Relaxed surfaces of Ga3OCl5 (P-1)

Miller indices refer to the conventional cell with roughly a = 9.2 Å, b = 6.2 Å, c = 9.6 Å, alpha = 102.5°, beta = 111.7°, gamma = 65.0°. A slab's termination, or an adsorbate's site, needn't be the most stable one. Unless it was free, the lattice is the bulk crystal's, which may come from another functional.

A (010) slab (20 Cl, 12 Ga and 4 O atoms), relaxed in r2SCAN+rVV10:
36
Lattice="9.5809 0 0 3.3945 8.527 0 0 0 24.0026" pbc="T T F"
Cl 11.277 6.927 6.944
Cl 5.653 5.67 7.253
Cl 6.086 2.011 7.747
Cl 2.642 1.01 7.994
Ga 8.139 6.888 8.026
Cl 9.108 4.222 8.17
O 8.925 1.081 8.824
Ga 11.717 7.822 8.83
Ga 7.864 2.581 8.859
Ga 4.9 5.934 9.281
Ga 1.072 0.704 9.447
O 3.872 7.446 9.438
Cl 3.608 4.298 9.874
Cl 10.172 7.542 10.316
Ga 4.584 1.658 10.383
Cl 6.677 6.434 10.487
Cl 7.173 2.915 10.913
Cl 1.545 1.558 11.346
Cl 10.076 4.676 12.657
Cl 4.448 3.319 13.089
Cl 8.339 8.327 13.515
Ga 7.037 4.576 13.619
Cl 4.844 7.219 13.686
Cl 8.013 1.936 14.129
Ga 10.549 5.53 14.556
O 11.143 7.315 14.565
Ga 6.72 0.3 14.722
Ga 3.757 3.653 15.143
O 2.696 5.153 15.179
Ga 3.299 6.939 15.173
Cl 2.513 2.012 15.833
Cl 8.979 5.224 16.009
Ga 6.877 7.873 15.977
Cl 5.535 4.223 16.256
Cl 5.968 0.564 16.749
Cl 3.739 7.834 17.059

A (110) slab (20 Cl, 12 Ga and 4 O atoms), relaxed in r2SCAN+rVV10:
36
Lattice="8.6446 0 0 -2.261 9.3103 0 0 0 26.1264" pbc="T T F"
Cl 3.725 8.004 6.822
Cl 6.464 5.705 7.963
Ga 4.94 7.219 8.363
Cl 7.98 2.619 8.754
O 5.887 8.543 9.234
Cl 0.654 8.203 9.537
Ga 7.65 0.884 9.982
Cl 3.731 6.231 9.969
Cl 2.732 2.855 10.345
Ga 5.608 4.151 10.384
Ga 0.973 5.352 10.404
Ga -1.314 8.241 10.384
Cl 5.735 0.848 10.918
O 0.489 0.59 11.125
Cl 6.978 6.558 11.71
Ga 1.571 1.852 11.905
Cl 0.193 3.339 12.743
Cl 1.844 6.7 12.816
Cl 2.845 0.805 13.31
Cl 4.496 4.166 13.383
Ga 3.118 5.653 14.221
Cl 6.355 0.947 14.416
O 4.2 6.915 15.001
Cl -1.046 6.657 15.209
Ga 3.716 2.153 15.723
Ga 7.726 3.354 15.742
Ga 3.742 8.574 15.742
Cl 1.957 4.65 15.781
Ga 5.684 6.621 16.144
Cl 0.959 1.274 16.157
Cl 1.774 8.613 16.589
O 5.186 8.272 16.892
Cl 5.353 4.886 17.372
Ga 8.394 0.286 17.763
Cl 6.87 1.8 18.163
Cl -1.297 8.811 19.304

A (10-1) slab (20 Cl, 12 Ga and 4 O atoms), relaxed in r2SCAN+rVV10:
36
Lattice="6.2287 0 0 -1.7939 10.3809 0 0 0 26.8963" pbc="T T F"
Cl 3.463 6.764 7.037
Ga 0.627 1.876 7.669
Cl 0.417 4.854 7.685
Cl 0.262 9.546 7.926
Cl 3.701 2.582 8.122
Ga 2.102 5.975 8.452
Cl 3.455 9.963 9.426
Ga 1.452 9.07 9.652
O 1.613 7.245 9.766
O 2.818 5.033 9.937
Ga 3.029 3.225 10.096
Cl 1.001 2.316 10.281
Ga 2.342 6.313 11.221
Cl 0.792 9.657 11.658
Cl 4.165 2.793 11.865
Cl 4.049 7.357 12.048
Ga 5.697 0.192 12.159
Cl 0.991 5.585 12.711
Cl 0.824 2.243 14.186
Ga 2.347 7.636 14.737
Cl 3.995 0.471 14.848
Cl 3.878 5.035 15.031
Cl -0.771 8.552 15.238
Ga 5.701 1.515 15.675
Cl 0.814 5.512 16.616
Ga 5.015 4.603 16.801
O 5.226 2.795 16.959
O 0.202 0.583 17.131
Ga -1.43 9.139 17.244
Cl 2.795 8.246 17.47
Ga -0.287 1.853 18.444
Cl 4.343 5.246 18.774
Cl -0.24 8.663 18.97
Cl 1.398 2.974 19.212
Ga 1.188 5.952 19.228
Cl 4.581 1.064 19.859

A (11-1) slab (20 Cl, 12 Ga and 4 O atoms), relaxed in r2SCAN+rVV10:
36
Lattice="8.6446 0 0 4.6892 9.4336 0 0 0 26.0994" pbc="T T F"
Cl 7.869 1.343 7.514
Ga 9.089 4.112 7.569
Cl 10.825 6.453 8.048
Cl 2.527 2.757 8.626
Ga 7.553 0.635 9.534
O 4.167 8.289 9.812
Ga 11.941 6.676 9.888
Cl 7.569 8.165 10.228
Cl 8.507 4.144 10.26
Cl 4.859 5.22 10.335
Cl 5.66 1.063 10.375
Ga 1.422 2.597 10.522
O 9.087 1.057 10.568
Ga 5.626 8.717 10.915
Cl 10.634 6.667 11.652
Cl 2.705 2.641 12.247
Ga 7.743 6.313 12.873
Cl 5.246 8.149 12.969
Cl 6.394 3.311 13.13
Ga 3.896 5.148 13.226
Cl 8.934 8.819 13.852
Cl 9.65 4.793 14.447
Ga 6.014 2.744 15.185
O 6.508 0.97 15.531
Ga 10.217 8.864 15.577
Cl 1.29 0.964 15.724
Cl 6.781 6.24 15.765
Cl 11.777 7.316 15.84
Cl 4.07 3.296 15.872
Ga 8.343 4.785 16.212
O 7.472 3.171 16.288
Ga 8.042 1.391 16.565
Cl 9.112 8.703 17.474
Cl 9.459 5.007 18.052
Ga 11.195 7.348 18.53
Cl 7.726 0.684 18.586

A (011) slab (30 Cl, 18 Ga and 6 O atoms), relaxed in r2SCAN+rVV10:
54
Lattice="9.1778 0 0 3.0029 10.8818 0 0 0 29.6292" pbc="T T F"
Cl 2.299 8.112 7.071
Cl 2.046 0.268 7.728
Cl 8.302 9.426 8.612
Ga 10.331 8.849 8.779
Ga 3.557 6.194 8.866
O 11.378 10.224 9.416
Ga 4.091 10.276 9.394
Cl 1.649 3.651 9.941
Cl 4.866 8.357 10.076
Cl 10.61 7.164 10.234
Cl 7.298 2.457 10.395
Ga 8.164 0.527 10.842
O 0.861 0.586 10.847
Ga 1.925 1.998 11.343
Cl 3.96 1.257 11.353
Cl 4.587 4.965 11.648
Ga 8.987 5.071 11.888
Cl 7.664 7.91 12.412
Cl 10.221 10.541 12.569
Ga 5.935 2.254 13.218
Cl 1.063 2.676 13.252
Ga 3.742 5.609 13.547
Cl 10.882 6.34 13.609
O 4.804 7.008 14.088
Ga 6.687 7.04 14.102
Cl 7.514 5.11 14.614
Cl 4.215 0.388 14.662
Cl 4.05 3.964 14.967
Cl 3.754 10.124 15.015
Ga 4.581 8.194 15.527
O 6.465 8.226 15.541
Cl 9.564 8.895 16.02
Ga 7.526 9.625 16.082
Cl 7.202 1.677 16.377
Ga 2.331 2.098 16.412
Cl 10.226 4.694 17.06
Cl 3.604 7.324 17.218
Ga 11.46 10.164 17.742
Cl 6.681 10.27 17.981
Ga 6.34 2.354 18.287
Cl 4.306 3.095 18.276
O 7.404 3.767 18.783
Ga 9.279 3.825 18.788
Cl 0.967 1.896 19.235
Cl 9.836 8.071 19.395
Cl 6.403 6.877 19.554
Cl 6.616 0.701 19.689
Ga 7.178 4.959 20.236
O 9.069 5.011 20.213
Ga 7.711 9.041 20.763
Ga 10.116 6.385 20.85
Cl 2.967 5.808 21.018
Cl 6.22 4.084 21.901
Cl 8.97 7.122 22.558

A (100) slab (20 Cl, 12 Ga and 4 O atoms), relaxed in r2SCAN+rVV10:
36
Lattice="6.2287 0 0 2.0833 9.3517 0 0 0 29.3906" pbc="T T F"
Cl 4.308 0.859 6.98
Cl 1.247 2.466 7.646
Ga 5.485 1.891 8.406
Cl 2.952 7.384 8.447
Cl 4.724 3.765 9.315
Ga 1.875 4.441 9.388
O 5.722 0.776 9.863
Ga 7.948 8.254 9.957
Cl 6.123 7.194 10.362
Cl 2.137 2.227 11.319
Ga 0.291 1.116 11.515
O 2.591 8.617 11.61
Cl 3.483 5.619 12.333
Ga 6.422 4.654 12.764
Cl 5.24 1.925 13.04
Ga 2.832 7.564 13.087
Cl 7.061 7.203 13.97
Cl 4.036 8.673 14.487
Cl 1.924 3.293 14.904
Cl 5.129 4.762 15.421
Ga 3.128 4.401 16.304
Cl 4.866 0.689 16.35
Ga 5.768 7.312 16.626
Cl 2.478 6.346 17.058
O 3.37 3.349 17.781
Ga 3.586 1.498 17.875
Cl 1.74 0.387 18.071
Cl 6.067 4.772 19.029
Ga 4.241 3.712 19.434
O 4.384 1.838 19.528
Ga 4.085 7.525 20.002
Cl 7.465 8.2 20.075
Cl 3.008 4.581 20.944
Ga 4.621 0.723 20.984
Cl 2.63 0.148 21.745
Cl 5.798 1.755 22.411

A (01-1) slab (30 Cl, 18 Ga and 6 O atoms), relaxed in r2SCAN+rVV10:
54
Lattice="9.1778 0 0 -0.9122 10.1885 0 0 0 31.9552" pbc="T T F"
Cl 4.297 4.455 7.748
Ga 2.318 6.244 7.862
Cl 0.886 4.211 8.998
Cl 4.679 0.748 9.717
Ga 4.657 4.767 9.923
Cl 3.707 6.767 10.155
Cl 6.667 4.455 10.494
O 3.524 3.689 10.875
Ga 1.643 3.703 10.995
Cl 8.04 0.627 11.265
O 1.843 1.855 11.287
Ga 3.727 1.862 11.272
Cl 1.131 8.945 11.947
Ga 0.842 0.564 12.138
Ga 5.007 9.115 12.268
Cl 0.693 4.751 12.557
Cl 7.062 7.237 12.62
Cl 4.528 1.566 13.255
Cl 3.403 6.736 13.797
Cl 0.796 0.991 14.293
Cl 7.29 3.485 14.68
Ga 7.122 7.641 14.763
Ga 2.017 9.321 14.926
Cl 6.002 9.521 15.009
Cl -0.046 7.416 15.533
O 6.087 6.455 15.711
Ga 4.206 6.426 15.78
O 4.438 4.625 16.244
Ga 6.319 4.654 16.175
Cl 1.394 3.663 16.422
Cl 4.524 1.558 16.946
Ga 8.508 1.759 17.029
Ga 3.404 3.439 17.192
Cl 3.235 7.595 17.276
Cl 0.551 10.089 17.663
Cl 7.123 4.344 18.158
Cl 5.998 9.514 18.701
Cl 3.464 3.842 19.335
Cl 0.655 6.328 19.399
Ga 5.518 1.965 19.687
Ga 1.418 0.327 19.817
Cl 0.216 2.134 20.008
Cl 3.398 0.264 20.69
O -0.495 9.225 20.668
Ga 6.798 9.217 20.684
Ga -0.296 7.377 20.96
O 7.001 7.391 21.08
Cl 3.858 6.624 21.462
Cl 6.819 4.312 21.801
Ga 5.869 6.312 22.033
Cl 6.759 0.143 22.239
Cl 0.462 6.869 22.957
Ga 8.207 4.836 24.093
Cl 6.228 6.624 24.207

A (21-1) slab (30 Cl, 18 Ga and 6 O atoms), relaxed in r2SCAN+rVV10:
54
Lattice="10.2293 0 0 -4.3624 10.4116 0 0 0 29.8281" pbc="T T F"
Cl 8.057 1.477 6.872
Cl -2.734 9.201 8.264
Ga 8.136 1.733 8.969
Cl 2.076 2.206 9.423
Ga -0.783 7.178 9.429
Ga 1.028 0.377 9.601
Cl 8.555 3.808 9.622
O 9.391 0.63 9.758
Cl 6.332 1.241 10.152
Cl 7.298 6.787 11.043
Cl 0.947 5.574 11.278
O -3.508 10.049 11.35
Cl -0.463 9.113 11.52
Ga 4.886 10.407 11.507
Ga 6.864 3.548 11.86
Cl 3.713 8.653 11.88
Ga -2.543 8.696 12.106
Cl 3.966 2.26 12.576
Cl 8.86 1.602 12.925
Ga 0.601 5.517 13.405
Cl 4.699 5.618 13.642
Ga 1.782 10.337 13.624
Ga 3.51 3.875 13.936
O 1.67 4.217 14.131
Cl -1.423 5.076 14.101
Cl -3.061 8.529 14.186
Cl 1.137 7.446 14.336
Cl -0.451 10.387 15.492
Cl 3.747 9.304 15.642
Cl 6.472 2.346 15.727
O 3.379 3.205 15.697
Ga 1.538 3.546 15.892
Cl 0.35 1.804 16.186
Ga -1.096 7.497 16.204
Ga 4.448 1.905 16.423
Cl 6.417 5.82 16.903
Cl 1.083 5.161 17.252
Ga 3.229 9.137 17.722
Cl -3.027 9.18 17.948
Ga 8.414 3.874 17.968
Ga 6.029 7.426 18.321
Cl 1.149 8.72 18.308
Cl 4.101 1.848 18.55
O 4.194 7.784 18.478
Cl 7.98 0.635 18.785
Cl -1.284 6.181 19.676
O 5.887 6.792 20.07
Cl 6.722 3.613 20.206
Ga 4.021 7.045 20.228
Ga 5.831 0.243 20.399
Cl 2.973 5.216 20.405
Ga 7.142 5.688 20.859
Cl 3.42 8.632 21.565
Cl 7.22 5.945 22.956

A (32-1) slab (50 Cl, 30 Ga and 10 O atoms), relaxed in r2SCAN+rVV10 with the first 58 atoms held:
90
Lattice="11.2886 0 0 -0.9354 15.7124 0 0 0 31.6033" pbc="T T F"
Ga 1.545 8.448 11.436
Cl 1.24 6.291 11.541
Cl 6.577 2.869 12.157
Cl 2.713 2.78 12.282
O 3.135 8.717 12.317
Ga 2.408 0.623 12.387
Ga 8.886 11.219 12.364
Ga 4.21 10.241 12.497
Cl -0.062 9.331 12.662
Cl 3.098 12.062 12.706
Cl 8.472 14.391 12.732
Cl 10.723 3.751 13.684
Cl 4.809 6.081 13.71
Cl 7.968 8.812 13.755
Ga 3.696 7.901 13.919
Ga 6.434 1.807 14.029
Ga 10.309 6.923 14.052
O 4.771 9.425 14.1
Cl 5.193 15.362 14.134
Cl 1.33 15.274 14.259
Cl 10.53 11.94 14.75
O 8.024 2.076 14.91
Cl 6.666 11.851 14.875
Ga 2.485 4.578 14.958
Ga 6.361 9.694 14.981
Ga 9.098 3.6 15.091
Cl 4.826 2.689 15.255
Cl 7.986 5.42 15.3
Cl 2.072 7.75 15.326
Cl 1.568 2.17 16.348
Cl 3.387 12.822 16.278
Cl 8.762 15.152 16.304
Ga 8.585 1.26 16.512
Ga 3.909 0.282 16.646
Ga 10.387 10.878 16.623
O 9.659 2.784 16.693
Cl 10.081 8.721 16.728
Cl 6.218 8.632 16.853
Cl 4.129 5.298 17.344
Cl 0.266 5.21 17.469
O 0.688 11.147 17.503
Ga -0.039 3.053 17.574
Ga 6.439 13.649 17.551
Ga 1.763 12.671 17.684
Cl 8.78 11.76 17.849
Cl 6.96 1.109 17.919
Cl 0.65 14.491 17.893
Cl 8.275 6.181 18.871
Cl 2.362 8.511 18.897
Cl 5.521 11.242 18.942
Ga 1.249 10.331 19.106
Ga 3.987 4.237 19.216
Ga 7.862 9.353 19.239
Cl 3.681 2.08 19.321
O 2.324 11.855 19.287
Cl 11.107 1.991 19.446
Cl 4.219 14.281 20.062
Ga 3.914 12.124 20.168
Cl 8.143 15.501 6.744
Cl 1.904 1.507 8.642
Ga 8.008 14.992 8.79
Cl 7.725 12.871 9.346
Cl 1.653 9.413 9.541
O 9.552 15.41 9.715
Cl 7.252 0.249 9.852
Ga 0.198 1.281 9.956
Ga 4.47 2.276 10.004
Cl 10.249 2.983 10.175
Cl 5.855 10.4 11.107
Cl 3.117 15.557 11.127
Cl -0.07 12.757 11.153
Ga 10.101 14.578 11.292
Ga 5.853 13.657 11.413
O 0.802 0.396 11.533
O 5.592 4.463 20.071
Ga -0.393 6.916 20.19
Ga 6.647 5.994 20.312
Cl 2.342 5.015 20.477
Cl 5.529 7.815 20.45
Cl -0.396 10.173 20.496
Cl 7.434 1.876 21.429
Ga 1.925 2.584 21.6
Ga 6.196 3.579 21.647
Cl 10.431 4.611 21.751
O 7.196 5.162 21.889
Cl 3.806 11.159 22.062
Cl 9.022 7.701 22.258
Ga 8.739 5.58 22.813
Cl 4.49 3.353 22.961
Cl 8.604 5.071 24.859

A (001) slab (20 Cl, 12 Ga and 4 O atoms), relaxed in r2SCAN+rVV10:
36
Lattice="6.2287 0 0 -2.3515 8.3186 0 0 0 30.769" pbc="T T F"
Cl 2.169 7.403 6.911
Ga 0.633 3.722 7.633
Cl -1.002 5.924 7.925
Ga 3.216 6.532 8.55
Cl 2.19 1.189 8.897
Cl 2.163 4.863 9.54
Cl 5.377 2.779 9.755
O 3.426 7.706 9.961
Ga 0.419 1.047 10.077
Ga 3.653 7.254 11.769
O 0.595 0.629 11.891
Cl -1.262 5.584 12.089
Cl 2.02 3.342 12.826
Cl 1.88 7.169 12.985
Ga 0.8 1.658 13.401
Cl 5.047 2.389 14.025
Ga 3.593 5.008 14.712
Cl 1.412 0.233 14.935
Cl 0.382 5.147 15.834
Ga 4.429 0.372 16.057
Cl 2.975 2.991 16.744
Ga 0.994 3.722 17.368
Cl 3.791 6.53 17.784
Cl -0.226 2.038 17.943
Cl 0.704 8.115 18.68
O 1.199 4.751 18.878
Ga 2.018 6.445 19
Ga 1.375 4.333 20.692
O 2.245 5.993 20.808
Cl 2.646 2.601 21.014
Cl 5.859 0.517 21.229
Cl -0.397 4.191 21.871
Ga 2.455 7.167 22.219
Cl 0.444 7.775 22.844
Ga 1.161 1.658 23.136
Cl 3.502 6.295 23.858

A (10-2) slab (30 Cl, 18 Ga and 6 O atoms), relaxed in r2SCAN+rVV10 with the first 30 atoms held:
54
Lattice="6.2287 0 0 0.5577 16.324 0 0 0 31.1381" pbc="T T F"
Ga 3.662 12.079 12.161
Ga 4.671 8.911 12.348
Cl 5.658 13.006 12.3
Cl 4.048 16.279 12.392
Cl 3.168 4.056 13.144
Cl 0.096 2.198 13.162
Cl 3.35 7.65 13.47
Cl 6.422 9.507 13.452
Cl 3.028 11.751 14.222
Ga 1.847 2.795 14.266
Cl 1.418 15.024 14.314
Ga 3.414 15.951 14.453
O 2.643 1.322 15.129
Ga 6.238 12.474 15.12
Cl 6.338 6.185 15.261
Cl 4.615 14.864 15.877
O 1.524 3.403 16.009
Ga 4.715 8.575 16.018
Ga 1.31 5.098 16.685
Cl 3.307 6.025 16.824
Ga 2.32 1.93 16.872
Cl 1.697 9.298 16.916
Cl 4.531 11.541 17.687
Cl 1.374 13.399 17.668
Cl 0.999 0.669 17.995
Cl 4.07 2.527 17.976
Cl 0.676 4.77 18.746
Cl 5.295 8.043 18.838
Ga 6.282 12.138 18.79
Ga 1.062 8.97 18.977
Ga 2.447 6.896 7.536
Cl 5.99 6.551 8.059
Cl 5.123 10.866 8.348
Cl 2.056 9.083 9.064
Cl 3.117 5.652 9.77
Ga 4.036 9.724 9.754
Ga 5.134 6.511 10.109
O 4.903 8.274 10.586
Cl 2.449 13.206 10.793
O 3.875 10.385 11.493
Cl 6.27 5.542 11.606
Ga 0.801 15.878 11.818
Ga 3.923 5.171 19.32
Cl 4.683 15.507 19.532
O 0.849 10.664 19.645
Cl 2.275 7.843 20.345
O 6.05 12.775 20.553
Ga 5.819 14.538 21.03
Ga 0.689 11.325 21.384
Cl 1.608 15.396 21.368
Cl 2.668 11.965 22.074
Cl 5.83 10.183 22.79
Cl 4.963 14.498 23.079
Ga 2.277 14.153 23.602
